Relaxed structures from a DFT study of Mg at the coincidence interface of Ru(0001) with β-Si3N4(0001)

They can include metastable forms and reference structures, such as a clean host or a free molecule. Learned potentials proposed many of the starting structures, and made any amorphous part.

A periodic cell (MgN96Ru150Si72), relaxed in r2SCAN with the first 67 atoms held:
319
Lattice="13.5215 0 0 -6.7608 11.71 0 0 0 24.551" pbc="T T T"
Ru 2.24 0.791 0.638
Ru 4.955 5.45 0.638
Ru -3.128 5.488 0.618
Ru -0.438 5.472 0.638
Ru 6.314 7.772 0.618
Ru -3.189 10.163 0.618
Ru 4.944 0.763 0.735
Ru -0.457 0.888 0.662
Ru -1.814 3.144 0.735
Ru 6.22 3.066 0.662
Ru 9.002 3.11 0.68
Ru 7.588 5.405 0.707
Ru -1.715 7.775 0.707
Ru 0.995 7.759 0.662
Ru 3.627 7.806 0.735
Ru -0.434 10.147 0.68
Ru -5.877 10.243 0.707
Ru 4.95 10.166 0.68
Ru 7.614 0.785 0.839
Ru 10.392 0.82 0.839
Ru 3.578 3.05 0.823
Ru 0.849 3.183 0.823
Ru 2.329 5.48 0.823
Ru -4.508 7.808 0.788
Ru 2.273 10.108 0.839
N 11.282 1.07 21.818
N 2.063 1.39 21.819
N 6.953 1.432 21.818
N 4.525 4.998 21.819
N 0.169 5.326 21.819
N 8.827 5.316 21.804
N -2.257 8.893 21.804
N 2.044 9.211 21.818
N 6.948 9.215 21.804
Si 9.543 3.704 21.879
Si -1.563 5.524 21.944
Si 5.563 6.399 21.944
Si 5.194 9.401 21.879
Si -1.219 10.318 21.879
Si -4.003 11.5 21.944
N 4.497 0.027 22.009
Si 5.221 1.648 21.953
Si -1.186 2.462 21.953
N -2.228 3.9 22.009
Si 2.723 7.603 21.953
N 4.488 7.787 22.009
N 9.013 0.001 23.216
Si 10.805 0.17 23.215
Si 7.971 1.469 23.215
N 8.974 2.833 23.203
N 2.252 3.904 23.213
Si 8.375 6.158 23.232
N -4.508 7.808 23.184
Si -2.761 8.08 23.232
Si 7.904 9.185 23.232
Si 1.502 10.075 23.215
N -0.181 10.261 23.203
N 4.724 10.329 23.203
Si 1.597 2.174 23.281
Si 4.079 4.202 23.281
Si 1.082 5.337 23.281
N -0.166 2.264 23.372
N 4.882 2.631 23.372
N -2.109 6.414 23.38
N 6.606 6.427 23.38
N 2.041 6.818 23.372
N -4.501 10.583 23.38
Ru 10.345 3.92 2.736
Ru 4.99 8.601 2.733
Ru -1.799 10.9 2.735
Ru 0.919 1.539 2.776
Ru 3.599 1.506 2.801
Ru 6.294 1.569 2.785
Ru 11.739 1.576 2.786
Ru -0.49 3.938 2.807
Ru 2.258 3.905 2.818
Ru 4.972 3.925 2.777
Ru 7.656 3.889 2.76
Ru -1.821 6.233 2.843
Ru 0.883 6.244 2.778
Ru 9.018 6.201 2.756
Ru 3.662 6.263 2.805
Ru 6.318 6.269 2.84
Ru -3.111 8.604 2.755
Ru -0.426 8.586 2.76
Ru 2.263 8.566 2.784
Ru 7.629 8.611 2.755
Ru -4.483 10.916 2.84
Ru 6.304 10.947 2.763
Ru 8.999 1.582 2.862
Ru 0.9 10.901 2.86
Ru 3.64 10.938 2.861
Ru -0.446 0.78 4.926
Ru 2.257 0.772 4.908
Ru 4.971 0.767 4.928
Ru 7.657 0.775 4.929
Ru 10.379 0.791 4.932
Ru 0.895 3.113 4.917
Ru 3.627 3.112 4.919
Ru 6.319 3.119 4.918
Ru 9.024 3.141 4.921
Ru 11.716 3.118 4.933
Ru 10.365 5.449 4.922
Ru -0.445 5.466 4.908
Ru 2.262 5.477 4.925
Ru 4.971 5.461 4.907
Ru 7.674 5.454 4.903
Ru -4.499 7.803 4.902
Ru -1.792 7.811 4.9
Ru 0.912 7.802 4.924
Ru 3.618 7.813 4.931
Ru 6.313 7.816 4.918
Ru -3.134 10.141 4.908
Ru -0.461 10.137 4.919
Ru 2.27 10.133 4.928
Ru 4.981 10.132 4.923
Ru 7.659 10.145 4.902
Ru 2.263 3.9 7.042
Ru 9.035 6.258 7.043
Ru -3.155 8.578 7.039
Ru 7.69 8.57 7.037
Ru 11.754 1.547 7.09
Ru 0.913 1.567 7.082
Ru 3.623 1.575 7.073
Ru 6.336 1.583 7.077
Ru 9.039 1.56 7.085
Ru -0.424 3.885 7.093
Ru 4.974 3.901 7.078
Ru 7.686 3.898 7.064
Ru 10.391 3.882 7.072
Ru -1.787 6.249 7.078
Ru 0.92 6.239 7.085
Ru 3.602 6.234 7.087
Ru 6.333 6.236 7.075
Ru -0.439 8.589 7.057
Ru 2.25 8.574 7.083
Ru 4.958 8.582 7.067
Ru -4.494 10.922 7.071
Ru -1.779 10.937 7.065
Ru 0.915 10.929 7.074
Ru 3.62 10.924 7.081
Ru 6.32 10.925 7.064
Ru 2.268 0.79 9.147
Ru 10.368 5.458 9.15
Ru 6.344 7.807 9.145
Ru -1.811 7.858 9.148
Ru -3.137 10.121 9.139
Ru 7.65 10.089 9.131
Ru 4.991 0.835 9.179
Ru 7.692 0.785 9.2
Ru 10.398 0.763 9.217
Ru -1.724 3.073 9.219
Ru 3.645 3.141 9.224
Ru 9.036 3.105 9.21
Ru 6.347 3.155 9.24
Ru -0.411 5.445 9.16
Ru 4.957 5.449 9.155
Ru 7.74 5.451 9.151
Ru -4.486 7.799 9.235
Ru 0.879 7.794 9.24
Ru 3.556 7.767 9.201
Ru -0.424 10.146 9.193
Ru 2.261 10.139 9.201
Ru 4.961 10.144 9.192
Ru -0.404 0.741 9.255
Ru 0.916 3.089 9.254
Ru 2.24 5.473 9.258
Ru -1.824 6.275 11.105
Ru 6.375 6.256 11.113
Ru -4.494 10.875 11.107
Ru 3.67 1.624 11.234
Ru 2.281 3.879 11.247
Ru 10.515 3.901 11.232
Ru 4.922 8.458 11.204
Ru -1.838 11.026 11.204
Ru 0.96 10.966 11.246
Ru 11.752 1.413 11.299
Ru 1.027 1.514 11.345
Ru 9.063 1.503 11.253
Ru 6.451 1.62 11.27
Ru 7.705 3.99 11.325
Ru 9.055 6.184 11.305
Ru -3.093 8.633 11.31
Ru -0.517 8.557 11.298
Ru 2.148 8.645 11.273
Ru 7.635 8.587 11.295
Ru 6.379 10.812 11.305
Ru 3.578 10.919 11.268
Ru -0.307 3.894 11.421
Ru 4.975 3.966 11.351
Ru 3.564 6.143 11.376
Ru 0.844 6.217 11.357
N 4.502 5.033 13.223
N 0.126 5.285 13.233
N 8.639 5.292 13.224
N 6.796 1.42 13.325
Si 5.095 1.604 13.303
Si -1.234 2.706 13.331
Si 9.34 3.727 13.297
Si -1.607 5.614 13.281
Si 5.619 6.388 13.273
Si 2.841 7.555 13.311
N -2.2 8.809 13.252
N 2.174 9.142 13.328
Si 5.215 9.533 13.278
N 6.951 9.497 13.265
Si -1.182 10.186 13.302
Si -4.051 11.471 13.277
N -2.28 11.62 13.348
N 11.499 1.17 13.419
N 1.792 1.252 13.386
N 11.095 4.007 13.389
N 4.614 7.88 13.366
Mg -0.08 0.186 13.868
N 8.988 0.022 14.547
N 2.242 3.92 14.528
Si 7.885 1.413 14.624
Si 3.98 4.135 14.619
Si 1.183 5.32 14.617
Si 8.255 6.204 14.634
N 8.987 7.808 14.574
Si -2.776 7.989 14.646
Si 7.973 9.225 14.648
Si 1.574 10.075 14.616
Si 10.706 0.302 14.66
Si 1.556 2.337 14.692
N 4.629 2.502 14.724
N 8.933 2.829 14.709
N 6.537 6.403 14.745
N 2.246 6.716 14.72
N -0.18 10.244 14.702
N 4.812 10.445 14.716
N -0.201 2.504 14.771
N -2.059 6.414 14.751
N -4.578 10.671 14.759
N 4.497 0.008 16.108
N 11.249 1.077 16.145
N 2.001 1.438 16.142
N 6.95 1.44 16.115
Si 5.198 1.633 16.138
Si 9.479 3.724 16.117
N 11.243 3.918 16.126
N 4.495 4.955 16.1
N 0.213 5.347 16.099
N 8.76 5.336 16.088
Si -1.549 5.531 16.146
Si 5.521 6.397 16.143
Si 2.724 7.631 16.135
N 4.482 7.837 16.106
N -2.272 8.861 16.099
N 2.029 9.251 16.108
N 6.97 9.257 16.103
Si 5.215 9.445 16.131
Si -1.219 10.282 16.116
Si -1.239 2.508 16.184
Si -4.016 11.537 16.163
N 8.998 0.011 17.53
Si 7.95 1.438 17.538
N 2.24 3.915 17.527
Si 3.999 4.103 17.541
Si 1.199 5.343 17.54
Si 8.28 6.198 17.528
N 9.002 7.812 17.518
Si -2.762 8.003 17.536
Si 7.965 9.239 17.541
Si 1.527 10.102 17.538
Si 10.752 0.203 17.563
Si 1.524 2.302 17.575
N -0.235 2.474 17.604
N 4.724 2.491 17.58
N 8.983 2.875 17.553
N -2.025 6.394 17.583
N 6.518 6.375 17.575
N 2.226 6.781 17.575
N -0.234 10.269 17.551
N 4.734 10.305 17.561
N -4.532 10.683 17.588
N 4.496 0.009 19.026
N 11.276 1.043 18.995
N 2.008 1.427 19
N 6.971 1.458 18.982
Si 5.211 1.627 19.026
Si -1.222 2.485 19.047
Si 9.501 3.721 18.99
N 11.259 3.912 19.033
N 4.512 4.946 18.984
N 8.764 5.331 18.964
N 0.214 5.357 18.984
Si -1.546 5.527 19.026
Si 5.539 6.385 19.024
Si 2.738 7.623 19.024
N 4.497 7.81 19.025
N -2.25 8.85 18.971
N 2.005 9.232 18.977
N 6.975 9.258 18.973
Si 5.212 9.425 18.996
Si -1.222 10.291 18.991
Si -4.019 11.528 19.032
N 9.007 0.003 20.437
Si 10.768 0.182 20.418
Si 7.97 1.44 20.408
Si 1.536 2.293 20.431
N 9.012 2.87 20.418
N 2.248 3.909 20.441
Si 4.007 4.098 20.421
Si 1.204 5.337 20.419
Si 8.293 6.197 20.399
N 9.01 7.809 20.415
Si -2.757 7.996 20.401
Si 7.972 9.235 20.401
Si 1.523 10.095 20.41
N -0.236 10.284 20.416
N 4.727 10.276 20.422
N -0.22 2.469 20.476
N 4.731 2.489 20.471
N -2.034 6.386 20.468
N 6.536 6.377 20.464
N 2.235 6.768 20.466
N -4.516 10.666 20.468

A periodic cell (MgN96Ru149Si72), relaxed in r2SCAN with the first 67 atoms held:
318
Lattice="13.5215 0 0 -6.7608 11.71 0 0 0 24.551" pbc="T T T"
Ru 2.24 0.791 0.638
Ru 4.955 5.45 0.638
Ru -3.128 5.488 0.618
Ru -0.438 5.472 0.638
Ru 6.314 7.772 0.618
Ru -3.189 10.163 0.618
Ru 4.944 0.763 0.735
Ru -0.457 0.888 0.662
Ru -1.814 3.144 0.735
Ru 6.22 3.066 0.662
Ru 9.002 3.11 0.68
Ru 7.588 5.405 0.707
Ru -1.715 7.775 0.707
Ru 0.995 7.759 0.662
Ru 3.627 7.806 0.735
Ru -0.434 10.147 0.68
Ru -5.877 10.243 0.707
Ru 4.95 10.166 0.68
Ru 7.614 0.785 0.839
Ru 10.392 0.82 0.839
Ru 3.578 3.05 0.823
Ru 0.849 3.183 0.823
Ru 2.329 5.48 0.823
Ru -4.508 7.808 0.788
Ru 2.273 10.108 0.839
N 11.282 1.07 21.818
N 2.063 1.39 21.819
N 6.953 1.432 21.818
N 4.525 4.998 21.819
N 0.169 5.326 21.819
N 8.827 5.316 21.804
N -2.257 8.893 21.804
N 2.044 9.211 21.818
N 6.948 9.215 21.804
Si 9.543 3.704 21.879
Si -1.563 5.524 21.944
Si 5.563 6.399 21.944
Si 5.194 9.401 21.879
Si -1.219 10.318 21.879
Si -4.003 11.5 21.944
N 4.497 0.027 22.009
Si 5.221 1.648 21.953
Si -1.186 2.462 21.953
N -2.228 3.9 22.009
Si 2.723 7.603 21.953
N 4.488 7.787 22.009
N 9.013 0.001 23.216
Si 10.805 0.17 23.215
Si 7.971 1.469 23.215
N 8.974 2.833 23.203
N 2.252 3.904 23.213
Si 8.375 6.158 23.232
N -4.508 7.808 23.184
Si -2.761 8.08 23.232
Si 7.904 9.185 23.232
Si 1.502 10.075 23.215
N -0.181 10.261 23.203
N 4.724 10.329 23.203
Si 1.597 2.174 23.281
Si 4.079 4.202 23.281
Si 1.082 5.337 23.281
N -0.166 2.264 23.372
N 4.882 2.631 23.372
N -2.109 6.414 23.38
N 6.606 6.427 23.38
N 2.041 6.818 23.372
N -4.501 10.583 23.38
Ru 10.342 3.922 2.737
Ru 4.985 8.603 2.737
Ru -1.804 10.902 2.737
Ru 0.917 1.541 2.776
Ru 3.594 1.507 2.804
Ru 6.29 1.571 2.788
Ru 11.736 1.579 2.788
Ru -0.493 3.944 2.803
Ru 2.254 3.905 2.826
Ru 4.969 3.929 2.776
Ru 7.65 3.891 2.762
Ru -1.823 6.234 2.847
Ru 0.877 6.245 2.777
Ru 9.013 6.204 2.757
Ru 3.662 6.264 2.804
Ru 6.31 6.27 2.845
Ru -3.116 8.608 2.757
Ru -0.43 8.588 2.763
Ru 2.259 8.568 2.786
Ru 7.627 8.614 2.756
Ru -4.486 10.921 2.846
Ru 6.301 10.949 2.763
Ru 8.995 1.584 2.862
Ru 0.895 10.903 2.862
Ru 3.634 10.941 2.861
Ru -0.454 0.784 4.925
Ru 2.25 0.78 4.926
Ru 4.962 0.772 4.934
Ru 7.647 0.78 4.931
Ru 10.37 0.796 4.93
Ru 0.888 3.118 4.923
Ru 3.617 3.118 4.924
Ru 6.311 3.122 4.925
Ru 9.017 3.144 4.92
Ru 11.707 3.124 4.935
Ru -0.451 5.471 4.926
Ru 2.253 5.479 4.923
Ru 4.962 5.464 4.928
Ru 7.666 5.458 4.906
Ru 10.356 5.454 4.919
Ru -4.508 7.808 4.904
Ru -1.8 7.817 4.904
Ru 0.902 7.808 4.924
Ru 3.611 7.818 4.934
Ru 6.304 7.821 4.917
Ru -3.142 10.147 4.918
Ru -0.47 10.143 4.92
Ru 2.262 10.138 4.93
Ru 4.973 10.136 4.92
Ru 7.651 10.15 4.905
Ru 9.021 6.266 7.045
Ru -3.169 8.586 7.044
Ru 7.677 8.578 7.045
Ru 0.901 1.568 7.081
Ru 3.613 1.583 7.087
Ru 6.318 1.585 7.094
Ru 9.022 1.567 7.085
Ru 11.739 1.55 7.094
Ru -0.436 3.894 7.087
Ru 2.256 3.907 7.067
Ru 4.957 3.9 7.08
Ru 7.673 3.903 7.064
Ru 10.377 3.891 7.069
Ru 0.909 6.249 7.081
Ru 3.59 6.244 7.085
Ru 6.319 6.245 7.086
Ru -1.799 6.256 7.083
Ru -0.45 8.599 7.062
Ru 2.235 8.585 7.093
Ru 4.945 8.591 7.07
Ru -4.51 10.93 7.084
Ru -1.793 10.946 7.07
Ru 0.898 10.936 7.081
Ru 3.607 10.928 7.083
Ru 6.305 10.928 7.061
Ru 10.35 5.471 9.145
Ru 6.325 7.822 9.145
Ru -3.148 10.133 9.145
Ru -0.431 0.746 9.238
Ru 2.248 0.811 9.163
Ru 7.67 0.796 9.213
Ru 10.376 0.772 9.213
Ru 4.976 0.853 9.204
Ru -1.75 3.077 9.206
Ru 0.948 3.117 9.24
Ru 9.023 3.12 9.21
Ru 3.592 3.168 9.24
Ru 6.334 3.16 9.236
Ru 2.225 5.433 9.237
Ru 4.94 5.448 9.164
Ru -0.424 5.46 9.165
Ru 7.727 5.459 9.155
Ru -4.506 7.809 9.236
Ru 0.863 7.814 9.236
Ru 3.538 7.789 9.203
Ru -1.825 7.867 9.152
Ru 4.952 10.149 9.209
Ru 7.624 10.101 9.154
Ru -0.45 10.16 9.207
Ru 2.241 10.15 9.213
Ru -1.845 6.281 11.112
Ru 6.365 6.272 11.112
Ru -4.511 10.879 11.11
Ru 10.52 3.916 11.224
Ru 4.891 8.456 11.224
Ru -1.881 11.055 11.225
Ru 11.731 1.422 11.283
Ru 0.963 1.504 11.335
Ru 9.039 1.507 11.267
Ru 3.59 1.644 11.316
Ru 6.429 1.646 11.283
Ru -0.363 3.891 11.318
Ru 4.983 3.985 11.334
Ru 7.663 4.01 11.325
Ru 0.824 6.232 11.332
Ru 3.544 6.195 11.312
Ru 9.039 6.187 11.306
Ru -0.537 8.543 11.318
Ru -3.109 8.64 11.309
Ru 7.598 8.601 11.308
Ru 2.131 8.652 11.282
Ru 3.549 10.944 11.264
Ru 6.403 10.881 11.322
Ru 0.938 10.978 11.264
Mg 2.26 3.907 12.195
N 2.082 1.415 13.235
N 4.497 4.996 13.236
N 0.184 5.295 13.233
N 8.672 5.289 13.227
N -2.162 8.771 13.23
N 7.006 9.361 13.229
N 11.318 1.205 13.322
N 6.819 1.394 13.321
Si 5.111 1.56 13.322
Si -1.205 2.601 13.321
Si 9.385 3.729 13.302
Si -1.555 5.585 13.277
Si 5.613 6.359 13.277
Si 2.854 7.55 13.322
N 2.147 9.114 13.322
Si 5.298 9.522 13.303
Si -1.165 10.166 13.304
Si -4.059 11.475 13.277
N 11.157 3.976 13.351
N 4.624 7.864 13.351
N -2.261 11.58 13.352
N 9.014 0 14.55
N 2.254 3.904 14.457
Si 10.767 0.251 14.623
Si 7.921 1.393 14.623
Si 1.548 2.273 14.649
Si 1.193 5.329 14.649
Si 8.274 6.206 14.637
N 9.013 7.806 14.583
Si -2.754 7.967 14.638
Si 7.998 9.247 14.638
Si 1.594 10.067 14.623
N -0.183 2.52 14.734
N 4.67 2.485 14.735
N 8.939 2.833 14.701
Si 4.019 4.107 14.65
N -2.03 6.389 14.74
N 6.547 6.369 14.741
N 2.272 6.705 14.735
N -0.163 10.229 14.701
N 4.744 10.358 14.7
N -4.519 10.661 14.741
N 11.267 1.053 16.113
N 2.023 1.432 16.112
N 6.976 1.425 16.114
Si 5.227 1.615 16.149
Si -1.216 2.473 16.148
Si 9.494 3.713 16.114
N 11.26 3.895 16.113
N 4.508 4.941 16.113
N 0.227 5.338 16.112
N 8.78 5.331 16.09
Si -1.541 5.508 16.145
Si 5.539 6.387 16.145
Si 2.748 7.623 16.148
N 4.502 7.818 16.113
N -2.247 8.842 16.091
N 2.038 9.233 16.114
N 6.986 9.248 16.091
Si 5.228 9.438 16.114
Si -1.202 10.27 16.115
Si -4 11.526 16.146
N -2.243 11.708 16.114
N 9.014 0 17.531
Si 10.77 0.193 17.539
Si 7.969 1.426 17.539
N 2.253 3.904 17.511
Si 1.214 5.335 17.55
Si 8.297 6.192 17.529
N -4.508 7.807 17.52
Si -2.751 7.994 17.529
Si 7.973 9.236 17.529
Si 1.541 10.093 17.539
Si 1.533 2.288 17.55
N -0.224 2.46 17.584
N 4.742 2.481 17.584
N 8.995 2.868 17.552
Si 4.012 4.088 17.55
N -2.016 6.381 17.578
N 6.533 6.362 17.578
N 2.24 6.771 17.584
N -0.221 10.261 17.552
N 4.745 10.293 17.552
N -4.519 10.678 17.579
N 4.504 0.002 19.029
N 11.285 1.036 18.981
N 2.016 1.423 18.987
N 6.981 1.451 18.981
Si 5.222 1.618 19.03
Si -1.211 2.476 19.029
Si 9.511 3.715 18.989
N -2.252 3.905 19.029
N 4.519 4.94 18.987
N 0.222 5.349 18.987
N 8.775 5.326 18.967
Si -1.539 5.52 19.024
Si 5.548 6.38 19.024
Si 2.748 7.618 19.03
N 4.506 7.805 19.029
N -2.24 8.842 18.967
N 2.013 9.226 18.981
N 6.983 9.254 18.967
Si 5.221 9.422 18.989
Si -1.213 10.284 18.989
Si -4.011 11.522 19.024
N 9.013 0.001 20.439
Si 10.776 0.181 20.409
Si 7.976 1.437 20.409
Si 1.537 2.287 20.422
N 9.018 2.867 20.419
N 2.252 3.904 20.439
Si 4.011 4.094 20.422
Si 1.209 5.332 20.422
Si 8.297 6.195 20.398
N -4.508 7.808 20.417
Si -2.753 7.994 20.398
Si 7.975 9.234 20.398
Si 1.527 10.094 20.409
N -0.232 10.281 20.419
N 4.733 10.274 20.419
N -0.217 2.463 20.471
N 4.735 2.486 20.471
N -2.03 6.383 20.466
N 6.54 6.374 20.466
N 2.24 6.763 20.471
N -4.513 10.666 20.466

A periodic cell (MgN96Ru149Si72), relaxed in r2SCAN with the first 67 atoms held:
318
Lattice="13.5215 0 0 -6.7608 11.71 0 0 0 24.551" pbc="T T T"
Ru 2.24 0.791 0.638
Ru 4.955 5.45 0.638
Ru -3.128 5.488 0.618
Ru -0.438 5.472 0.638
Ru 6.314 7.772 0.618
Ru -3.189 10.163 0.618
Ru 4.944 0.763 0.735
Ru -0.457 0.888 0.662
Ru -1.814 3.144 0.735
Ru 6.22 3.066 0.662
Ru 9.002 3.11 0.68
Ru 7.588 5.405 0.707
Ru -1.715 7.775 0.707
Ru 0.995 7.759 0.662
Ru 3.627 7.806 0.735
Ru -0.434 10.147 0.68
Ru -5.877 10.243 0.707
Ru 4.95 10.166 0.68
Ru 7.614 0.785 0.839
Ru 10.392 0.82 0.839
Ru 3.578 3.05 0.823
Ru 0.849 3.183 0.823
Ru 2.329 5.48 0.823
Ru -4.508 7.808 0.788
Ru 2.273 10.108 0.839
N 11.282 1.07 21.818
N 2.063 1.39 21.819
N 6.953 1.432 21.818
N 4.525 4.998 21.819
N 0.169 5.326 21.819
N 8.827 5.316 21.804
N -2.257 8.893 21.804
N 2.044 9.211 21.818
N 6.948 9.215 21.804
Si 9.543 3.704 21.879
Si -1.563 5.524 21.944
Si 5.563 6.399 21.944
Si 5.194 9.401 21.879
Si -1.219 10.318 21.879
Si -4.003 11.5 21.944
N 4.497 0.027 22.009
Si 5.221 1.648 21.953
Si -1.186 2.462 21.953
N -2.228 3.9 22.009
Si 2.723 7.603 21.953
N 4.488 7.787 22.009
N 9.013 0.001 23.216
Si 10.805 0.17 23.215
Si 7.971 1.469 23.215
N 8.974 2.833 23.203
N 2.252 3.904 23.213
Si 8.375 6.158 23.232
N -4.508 7.808 23.184
Si -2.761 8.08 23.232
Si 7.904 9.185 23.232
Si 1.502 10.075 23.215
N -0.181 10.261 23.203
N 4.724 10.329 23.203
Si 1.597 2.174 23.281
Si 4.079 4.202 23.281
Si 1.082 5.337 23.281
N -0.166 2.264 23.372
N 4.882 2.631 23.372
N -2.109 6.414 23.38
N 6.606 6.427 23.38
N 2.041 6.818 23.372
N -4.501 10.583 23.38
Ru 10.341 3.923 2.735
Ru 4.988 8.606 2.736
Ru -1.802 10.904 2.737
Ru 0.915 1.547 2.777
Ru 3.598 1.513 2.806
Ru 6.292 1.574 2.788
Ru 11.736 1.584 2.789
Ru -0.493 3.944 2.806
Ru 2.254 3.909 2.818
Ru 4.969 3.93 2.778
Ru 7.653 3.893 2.761
Ru -1.826 6.242 2.842
Ru 9.012 6.207 2.77
Ru 0.878 6.25 2.779
Ru 3.658 6.269 2.807
Ru 6.315 6.277 2.838
Ru -3.114 8.613 2.755
Ru -0.434 8.59 2.765
Ru 2.258 8.572 2.786
Ru 7.627 8.618 2.755
Ru -4.486 10.922 2.842
Ru 6.301 10.951 2.762
Ru 8.995 1.59 2.865
Ru 0.896 10.906 2.863
Ru 3.633 10.945 2.862
Ru -0.452 0.794 4.921
Ru 2.251 0.787 4.906
Ru 4.963 0.782 4.933
Ru 7.648 0.788 4.935
Ru 10.37 0.805 4.931
Ru 0.888 3.126 4.923
Ru 3.618 3.125 4.925
Ru 6.31 3.127 4.923
Ru 11.709 3.13 4.935
Ru 9.015 3.153 4.937
Ru -0.452 5.479 4.908
Ru 2.253 5.487 4.923
Ru 4.961 5.471 4.908
Ru 7.665 5.467 4.904
Ru 10.356 5.465 4.922
Ru -4.506 7.818 4.905
Ru -1.801 7.825 4.92
Ru 0.901 7.815 4.927
Ru 3.611 7.825 4.932
Ru 6.305 7.83 4.929
Ru -0.47 10.148 4.925
Ru 2.261 10.145 4.934
Ru 4.974 10.143 4.92
Ru -3.14 10.156 4.917
Ru 7.65 10.159 4.902
Ru 2.258 3.92 7.042
Ru -3.165 8.605 7.045
Ru 7.675 8.595 7.047
Ru 0.904 1.582 7.085
Ru 3.615 1.597 7.087
Ru 6.319 1.603 7.092
Ru 9.023 1.584 7.099
Ru 11.738 1.568 7.089
Ru -0.433 3.9 7.098
Ru 4.958 3.912 7.087
Ru 7.675 3.92 7.06
Ru 10.375 3.903 7.06
Ru -1.795 6.265 7.08
Ru 0.91 6.261 7.087
Ru 3.587 6.256 7.083
Ru 6.314 6.261 7.067
Ru 9.02 6.274 7.053
Ru -0.452 8.611 7.079
Ru 2.236 8.598 7.086
Ru 4.942 8.605 7.075
Ru -4.509 10.946 7.078
Ru 0.9 10.949 7.088
Ru 3.604 10.942 7.083
Ru 6.304 10.941 7.059
Ru -1.785 10.96 7.069
Ru 4.928 5.457 9.14
Ru 7.737 5.475 9.136
Ru 10.33 5.482 9.141
Ru 6.32 7.837 9.145
Ru 7.626 10.131 9.137
Ru -3.145 10.171 9.135
Ru -0.425 0.771 9.238
Ru 2.255 0.821 9.155
Ru 7.668 0.817 9.218
Ru 10.38 0.788 9.206
Ru 4.976 0.878 9.212
Ru -1.739 3.101 9.207
Ru 9.02 3.15 9.23
Ru 6.341 3.189 9.248
Ru -0.414 5.463 9.15
Ru -4.507 7.808 9.21
Ru 0.864 7.822 9.246
Ru 3.543 7.795 9.206
Ru -1.834 7.88 9.164
Ru -0.439 10.172 9.214
Ru 2.243 10.164 9.22
Ru 4.946 10.172 9.201
Ru 0.912 3.106 9.261
Ru 3.637 3.152 9.26
Ru 2.228 5.504 9.262
Ru -1.825 6.272 11.099
Ru 6.341 6.271 11.075
Ru -4.512 10.886 11.103
Ru 10.515 3.905 11.221
Ru 4.896 8.498 11.221
Ru -1.863 11.068 11.22
Ru 9.056 1.535 11.27
Ru 11.728 1.452 11.274
Ru 6.457 1.688 11.293
Ru 2.267 3.924 11.257
Ru -0.543 8.557 11.334
Ru -3.091 8.718 11.3
Ru 2.131 8.679 11.286
Ru 7.571 8.662 11.291
Ru 6.381 10.892 11.3
Ru 0.944 11.01 11.271
Ru 3.555 10.958 11.26
Ru 0.979 1.521 11.355
Ru 3.565 1.669 11.379
Ru -0.331 3.904 11.388
Ru 4.969 3.998 11.352
Ru 7.741 4.025 11.366
Ru 0.809 6.236 11.355
Ru 3.572 6.181 11.369
Mg 9.07 6.426 11.807
N 2.107 1.373 13.223
N 4.529 5.016 13.222
N 0.153 5.279 13.216
N -2.162 8.766 13.226
N 7.012 9.346 13.231
N 11.31 1.196 13.317
N 6.831 1.379 13.329
Si 5.12 1.541 13.327
Si -1.203 2.588 13.33
Si 9.386 3.655 13.342
N 8.602 5.157 13.325
Si -1.586 5.567 13.272
Si 5.654 6.37 13.277
Si 2.871 7.534 13.325
N 2.152 9.09 13.325
Si 5.307 9.515 13.314
Si -1.151 10.155 13.306
Si -4.042 11.432 13.282
N 11.147 3.949 13.363
N 4.642 7.862 13.354
N -2.246 11.558 13.356
N 2.26 3.89 14.514
N 9.012 7.745 14.547
Si 10.767 0.239 14.624
Si 7.924 1.357 14.642
Si 1.576 2.28 14.617
Si 3.998 4.104 14.616
Si 1.205 5.285 14.614
Si -2.751 7.948 14.637
Si 8.001 9.206 14.637
Si 1.598 10.041 14.627
N 2.256 11.679 14.552
N -0.169 2.5 14.725
N 4.674 2.479 14.724
N 8.971 2.763 14.746
Si 8.261 6.128 14.686
N -2.04 6.37 14.741
N 2.274 6.682 14.721
N -0.157 10.21 14.705
N 4.75 10.349 14.706
N -4.503 10.616 14.742
N 6.549 6.372 14.762
N 11.275 1.038 16.112
N 2.025 1.413 16.096
N 6.971 1.401 16.123
Si 5.221 1.608 16.144
Si -1.2 2.455 16.142
Si 9.508 3.676 16.139
N 11.27 3.875 16.118
N 4.508 4.927 16.099
N 0.231 5.326 16.094
N 8.781 5.291 16.133
Si -1.531 5.491 16.143
Si 2.743 7.598 16.142
N 4.497 7.804 16.114
N -2.25 8.827 16.087
N 2.037 9.21 16.115
N 6.99 9.224 16.09
Si 5.228 9.421 16.117
Si -1.204 10.258 16.114
Si -4.003 11.511 16.141
N -2.244 11.696 16.109
Si 5.53 6.371 16.151
Si 10.774 0.181 17.537
Si 7.968 1.407 17.547
Si 1.54 2.273 17.536
N 2.253 3.89 17.52
Si 4.01 4.08 17.539
Si 1.212 5.318 17.538
Si 8.293 6.175 17.548
N 9.014 7.791 17.515
Si -2.749 7.978 17.527
Si 7.974 9.222 17.53
Si 1.541 10.077 17.537
N 2.255 11.694 17.53
N -0.217 2.445 17.581
N 4.741 2.472 17.581
N 9.002 2.842 17.575
N -2.013 6.368 17.575
N 6.53 6.352 17.585
N 2.24 6.755 17.582
N -0.222 10.247 17.552
N 4.749 10.281 17.552
N -4.519 10.665 17.578
N 11.288 1.027 18.979
N 2.018 1.414 18.983
N 6.979 1.44 18.987
Si 5.219 1.612 19.028
Si -1.207 2.467 19.025
Si 9.514 3.705 18.999
N -2.251 3.897 19.032
N 4.518 4.932 18.983
N 0.223 5.34 18.982
N 8.775 5.315 18.982
Si -1.537 5.512 19.023
Si 5.545 6.371 19.026
Si 2.746 7.607 19.026
N 4.504 7.797 19.031
N -2.241 8.833 18.964
N 2.012 9.215 18.982
N 6.984 9.245 18.968
Si 5.221 9.413 18.99
Si -1.214 10.276 18.987
Si -4.012 11.514 19.022
N -2.257 11.704 19.028
Si 10.777 0.178 20.408
Si 7.976 1.431 20.411
Si 1.538 2.282 20.416
N 9.018 2.86 20.427
N 2.252 3.9 20.442
Si 4.01 4.091 20.419
Si 1.209 5.327 20.419
Si 8.295 6.193 20.402
N 9.013 7.805 20.417
Si -2.753 7.989 20.397
Si 7.975 9.232 20.398
Si 1.527 10.089 20.406
N -0.232 10.276 20.418
N 4.733 10.27 20.418
N 2.253 11.706 20.439
N -0.217 2.458 20.47
N 4.735 2.482 20.47
N -2.029 6.379 20.465
N 6.539 6.372 20.468
N 2.239 6.759 20.472
N -4.513 10.663 20.468
